Relaxed structures from a DFT study of these cases:
- Pd on Sc's site in Al3Sc (Pm-3m)
- Pd on Al's site in Al3Sc (Pm-3m)

They can include metastable forms and reference structures, such as a clean host or a free molecule. Learned potentials proposed many of the starting structures, and made any amorphous part.

A periodic cell (Al162PdSc53), relaxed in r2SCAN:
216
Lattice="12.2612 0 12.2612 0 12.2612 12.2612 -12.2612 0 12.2612" pbc="T T T"
Al 0 2.067 2.084
Al -2.035 2.035 4.074
Al 2.035 2.035 4.074
Al -2.045 0 6.124
Al 2.045 0 6.124
Al -4.089 2.041 6.13
Al 0 2.046 6.129
Al 4.089 2.041 6.13
Al -2.045 4.087 6.131
Al 2.045 4.087 6.131
Al 0 6.133 6.132
Sc 0 -0.001 8.169
Al -6.132 2.041 8.172
Al -2.045 2.043 8.173
Al 2.045 2.043 8.173
Al 6.132 2.041 8.172
Sc 0 4.086 8.173
Al -2.045 6.129 8.175
Al 2.045 6.129 8.175
Sc 0 8.167 8.171
Al -6.137 0 10.216
Al -2.045 0 10.216
Al 2.045 0 10.216
Al 6.137 0 10.216
Al -8.187 2.035 10.226
Al -4.089 2.043 10.216
Al 0 2.044 10.217
Al 4.089 2.043 10.216
Al 8.187 2.035 10.226
Al -6.13 4.087 10.216
Al -2.046 4.085 10.216
Al 2.046 4.085 10.216
Al 6.13 4.087 10.216
Al -4.087 6.129 10.216
Al 0 6.129 10.213
Al 4.087 6.129 10.216
Al -2.034 8.177 10.228
Al 2.034 8.177 10.228
Al 0 10.251 10.275
Sc -4.092 -0.001 12.261
Sc 0 0.001 12.261
Sc 4.092 -0.001 12.261
Al -6.132 2.046 12.261
Al -2.045 2.044 12.261
Al 2.045 2.044 12.261
Al 6.132 2.046 12.261
Al -10.177 2.067 12.261
Al 10.177 2.067 12.261
Sc -4.088 4.086 12.261
Sc 0 4.091 12.261
Sc 4.088 4.086 12.261
Al -6.129 6.133 12.261
Al -2.048 6.129 12.261
Al 2.048 6.129 12.261
Al 6.129 6.133 12.261
Sc 0 8.144 12.261
Sc -4.091 8.167 12.261
Sc 4.091 8.167 12.261
Al -1.986 10.251 12.261
Al 1.986 10.251 12.261
Al 0 10.251 14.247
Al -1.982 12.253 14.243
Al 1.982 12.253 14.243
Al -6.137 0 14.306
Al -2.045 0 14.306
Al 2.045 0 14.306
Al 6.137 0 14.306
Al -8.187 2.035 14.297
Al -4.089 2.043 14.306
Al 0 2.044 14.306
Al 4.089 2.043 14.306
Al 8.187 2.035 14.297
Al -6.13 4.087 14.307
Al -2.046 4.085 14.307
Al 2.046 4.085 14.307
Al 6.13 4.087 14.307
Al -8.173 6.134 14.306
Al -4.087 6.129 14.307
Al 0 6.129 14.309
Al 4.087 6.129 14.307
Al 8.173 6.134 14.306
Al -6.129 8.176 14.307
Al -2.034 8.177 14.295
Al 2.034 8.177 14.295
Al 6.129 8.176 14.307
Al -2.045 2.043 16.35
Al 2.045 2.043 16.35
Sc -8.181 4.077 16.341
Sc 0 4.086 16.35
Sc 8.181 4.077 16.341
Al -10.216 6.134 16.349
Al -6.129 6.131 16.346
Al -2.045 6.129 16.348
Al 2.045 6.129 16.348
Al 6.129 6.131 16.346
Al 10.216 6.134 16.349
Sc -4.075 8.185 16.336
Sc 4.075 8.185 16.336
Al -6.128 10.217 16.347
Al -2.03 10.225 16.332
Al 2.03 10.225 16.332
Al 6.128 10.217 16.347
Sc -4.085 12.258 16.346
Sc 4.085 12.258 16.346
Sc 0 -0.001 16.354
Al -6.132 2.041 16.351
Al 6.132 2.041 16.351
Sc -4.09 4.087 16.352
Sc 4.09 4.087 16.352
Sc -8.172 8.172 16.35
Sc 0 8.167 16.352
Sc 8.172 8.172 16.35
Sc 0 12.259 16.367
Al -2.045 0 18.398
Al 2.045 0 18.398
Al -4.089 2.041 18.393
Al 0 2.046 18.393
Al 4.089 2.041 18.393
Al -6.131 4.084 18.392
Al -2.045 4.087 18.391
Al 2.045 4.087 18.391
Al 6.131 4.084 18.392
Al -8.177 6.131 18.393
Al -4.085 6.131 18.39
Al 0 6.133 18.39
Al 4.085 6.131 18.39
Al 8.177 6.131 18.393
Al -10.216 8.176 18.394
Al -6.131 8.179 18.392
Al -2.045 8.176 18.39
Al 2.045 8.176 18.39
Al 6.131 8.179 18.392
Al 10.216 8.176 18.394
Al -8.175 10.217 18.394
Al -4.086 10.217 18.39
Al 0 10.215 18.386
Al 4.086 10.217 18.39
Al 8.175 10.217 18.394
Al -6.131 12.256 18.392
Al 6.131 12.256 18.392
Al -2.035 2.035 20.448
Al 2.035 2.035 20.448
Sc -8.171 4.087 20.432
Sc -4.08 4.077 20.442
Sc 0 4.101 20.427
Sc 4.08 4.077 20.442
Sc 8.171 4.087 20.432
Al -6.132 6.131 20.438
Al -2.045 6.134 20.434
Al 2.045 6.134 20.434
Al 6.132 6.131 20.438
Sc -8.187 8.185 20.448
Sc -4.089 8.172 20.433
Sc 0 8.176 20.433
Sc 4.089 8.172 20.433
Sc 8.187 8.185 20.448
Al -6.133 10.217 20.437
Al -2.046 10.216 20.434
Al 2.046 10.216 20.434
Al 6.133 10.217 20.437
Sc -8.177 12.258 20.438
Sc -4.088 12.26 20.434
Sc 4.088 12.26 20.434
Sc 8.177 12.258 20.438
Al 0 2.067 22.438
Al -2.04 4.089 22.483
Al 2.04 4.089 22.483
Al -4.088 6.134 22.477
Al 0 6.136 22.481
Al 4.088 6.134 22.477
Al -6.133 8.176 22.477
Al -2.045 8.178 22.477
Al 2.045 8.178 22.477
Al 6.133 8.176 22.477
Al -8.191 10.225 22.493
Al -4.089 10.216 22.477
Al 0 10.219 22.477
Al 4.089 10.216 22.477
Al 8.191 10.225 22.493
Al -10.279 12.253 22.541
Al 10.279 12.253 22.541
Pd 0 0.65 24.522
Sc -4.096 4.101 24.522
Sc 0 4.106 24.522
Sc 4.096 4.101 24.522
Al -2.042 6.136 24.522
Al 2.042 6.136 24.522
Sc -4.089 8.176 24.522
Sc 0 8.18 24.522
Sc 4.089 8.176 24.522
Al -6.136 10.215 24.522
Al -2.045 10.219 24.522
Al 2.045 10.219 24.522
Al 6.136 10.215 24.522
Sc -8.155 12.259 24.522
Sc 8.155 12.259 24.522
Al -2.04 4.089 26.562
Al 2.04 4.089 26.562
Al 0 6.136 26.564
Al -2.045 8.178 26.568
Al 2.045 8.178 26.568
Al -8.191 10.225 26.552
Al -4.089 10.216 26.568
Al 0 10.219 26.568
Al 4.089 10.216 26.568
Al 8.191 10.225 26.552
Sc 0 4.101 28.618
Sc 0 8.176 28.612
Al -2.046 10.216 28.611
Al 2.046 10.216 28.611
Sc -4.088 12.26 28.611
Sc 4.088 12.26 28.611
Al 0 10.215 30.659
Al -2.03 10.225 32.713
Al 2.03 10.225 32.713
Sc 0 12.259 32.678

A periodic cell (Al161PdSc54), relaxed in r2SCAN:
216
Lattice="12.2612 0 12.2612 0 12.2612 12.2612 -12.2612 0 12.2612" pbc="T T T"
Al -1.978 0.056 2.044
Al 1.978 0.056 2.044
Pd 0 2.044 2.044
Al -1.978 2.044 4.031
Al 1.978 2.044 4.031
Sc -4.075 0.006 4.081
Sc 4.075 0.006 4.081
Sc 0 4.133 4.133
Al -2.043 0.005 6.131
Al 2.043 0.005 6.131
Al -4.075 2.044 6.122
Al 0 2.044 6.127
Al 4.075 2.044 6.122
Al -2.043 4.082 6.131
Al 2.043 4.082 6.131
Al 0 6.141 6.141
Sc -8.175 0.001 8.175
Sc -4.086 0.001 8.173
Sc 0 0 8.175
Sc 4.086 0.001 8.173
Sc 8.175 0.001 8.175
Al -6.131 2.044 8.174
Al -2.042 2.044 8.179
Al 2.042 2.044 8.179
Al 6.131 2.044 8.174
Sc -4.086 4.086 8.173
Sc 0 4.087 8.175
Sc 4.086 4.086 8.173
Al -2.046 6.132 8.179
Al 2.046 6.132 8.179
Sc 0 8.174 8.174
Al -6.133 0.002 10.22
Al -2.044 0 10.219
Al 2.044 0 10.219
Al 6.133 0.002 10.22
Al -4.087 2.044 10.218
Al 0 2.044 10.219
Al 4.087 2.044 10.218
Al -6.133 4.085 10.22
Al -2.044 4.087 10.219
Al 2.044 4.087 10.219
Al 6.133 4.085 10.22
Al -4.088 6.129 10.219
Al 0 6.129 10.219
Al 4.088 6.129 10.219
Al -2.046 8.169 10.217
Al 2.046 8.169 10.217
Al 0 10.207 10.207
Sc 0 12.215 12.215
Sc -8.186 0.006 12.267
Sc -4.088 0.001 12.262
Sc 0 0 12.262
Sc 4.088 0.001 12.262
Sc 8.186 0.006 12.267
Al -6.136 2.044 12.264
Al -2.044 2.044 12.262
Al 2.044 2.044 12.262
Al 6.136 2.044 12.264
Sc -8.186 4.081 12.267
Sc -4.088 4.086 12.262
Sc 0 4.087 12.262
Sc 4.088 4.086 12.262
Sc 8.186 4.081 12.267
Al -6.133 6.128 12.264
Al -2.044 6.129 12.262
Al 2.044 6.129 12.262
Al 6.133 6.128 12.264
Sc -4.086 8.175 12.262
Sc 0 8.173 12.261
Sc 4.086 8.175 12.262
Al -2.043 10.218 12.266
Al 2.043 10.218 12.266
Al -6.136 0.003 14.305
Al -2.044 0.001 14.305
Al 2.044 0.001 14.305
Al 6.136 0.003 14.305
Al -8.17 2.044 14.305
Al -4.091 2.044 14.305
Al 0 2.044 14.305
Al 4.091 2.044 14.305
Al 8.17 2.044 14.305
Al -6.136 4.084 14.305
Al -2.044 4.086 14.305
Al 2.044 4.086 14.305
Al 6.136 4.084 14.305
Al -4.087 6.13 14.305
Al 0 6.129 14.305
Al 4.087 6.13 14.305
Al -6.131 8.174 14.305
Al -2.042 8.17 14.305
Al 2.042 8.17 14.305
Al 6.131 8.174 14.305
Al -4.075 10.226 14.305
Al 0 10.221 14.305
Al 4.075 10.226 14.305
Sc -4.088 0.001 16.348
Sc 0 0 16.348
Sc 4.088 0.001 16.348
Al -6.136 2.044 16.345
Al -2.044 2.044 16.347
Al 2.044 2.044 16.347
Al 6.136 2.044 16.345
Sc -8.186 4.081 16.343
Sc -4.088 4.086 16.348
Sc 0 4.087 16.348
Sc 4.088 4.086 16.348
Sc 8.186 4.081 16.343
Al -6.133 6.128 16.346
Al -2.044 6.129 16.348
Al 2.044 6.129 16.348
Al 6.133 6.128 16.346
Sc -8.175 8.173 16.347
Sc -4.086 8.175 16.347
Sc 0 8.173 16.349
Sc 4.086 8.175 16.347
Sc 8.175 8.173 16.347
Al -2.043 10.218 16.344
Al 2.043 10.218 16.344
Sc 0 12.215 16.394
Al -6.133 0.002 18.389
Al -2.044 0 18.391
Al 2.044 0 18.391
Al 6.133 0.002 18.389
Al -4.087 2.044 18.392
Al 0 2.044 18.39
Al 4.087 2.044 18.392
Al -6.133 4.085 18.389
Al -2.044 4.087 18.391
Al 2.044 4.087 18.391
Al 6.133 4.085 18.389
Al -8.174 6.129 18.39
Al -4.088 6.129 18.391
Al 0 6.129 18.39
Al 4.088 6.129 18.391
Al 8.174 6.129 18.39
Al -10.216 8.179 18.393
Al -6.131 8.174 18.39
Al -2.046 8.169 18.393
Al 2.046 8.169 18.393
Al 6.131 8.174 18.39
Al 10.216 8.179 18.393
Al -8.173 10.219 18.391
Al -4.087 10.219 18.39
Al 0 10.207 18.403
Al 4.087 10.219 18.39
Al 8.173 10.219 18.391
Sc 0 0 20.435
Al -2.042 2.044 20.431
Al 2.042 2.044 20.431
Sc -4.086 4.086 20.436
Sc 0 4.087 20.435
Sc 4.086 4.086 20.436
Al -6.131 6.129 20.435
Al -2.046 6.132 20.431
Al 2.046 6.132 20.431
Al 6.131 6.129 20.435
Sc -8.169 8.174 20.435
Sc -4.093 8.174 20.435
Sc 0 8.174 20.435
Sc 4.093 8.174 20.435
Sc 8.169 8.174 20.435
Al -10.216 10.217 20.431
Al -6.131 10.22 20.435
Al -2.046 10.217 20.44
Al 2.046 10.217 20.44
Al 6.131 10.22 20.435
Al 10.216 10.217 20.431
Al -2.043 0.005 22.479
Al 2.043 0.005 22.479
Al -4.075 2.044 22.487
Al 0 2.044 22.483
Al 4.075 2.044 22.487
Al -2.043 4.082 22.479
Al 2.043 4.082 22.479
Al -4.087 6.129 22.48
Al 0 6.141 22.468
Al 4.087 6.129 22.48
Al -6.131 8.174 22.481
Al -2.046 8.179 22.478
Al 2.046 8.179 22.478
Al 6.131 8.174 22.481
Al -8.174 10.219 22.48
Al -4.088 10.219 22.48
Al 0 10.219 22.48
Al 4.088 10.219 22.48
Al 8.174 10.219 22.48
Sc 0 4.133 24.477
Al -2.043 6.131 24.527
Al 2.043 6.131 24.527
Sc -4.086 8.173 24.523
Sc 0 8.175 24.522
Sc 4.086 8.173 24.523
Al -6.133 10.22 24.525
Al -2.044 10.219 24.523
Al 2.044 10.219 24.523
Al 6.133 10.22 24.525
Al -1.978 2.044 24.578
Al 1.978 2.044 24.578
Al -1.978 4.031 26.566
Al 1.978 4.031 26.566
Al -4.075 6.122 26.566
Al 0 6.127 26.566
Al 4.075 6.122 26.566
Al -2.042 8.179 26.566
Al 2.042 8.179 26.566
Al -4.087 10.218 26.566
Al 0 10.219 26.566
Al 4.087 10.218 26.566
Al -2.043 6.131 28.605
Al 2.043 6.131 28.605
Sc 0 8.175 28.61
Al -6.133 10.22 28.607
Al -2.044 10.219 28.609
Al 2.044 10.219 28.609
Al 6.133 10.22 28.607
Al 0 10.219 30.652
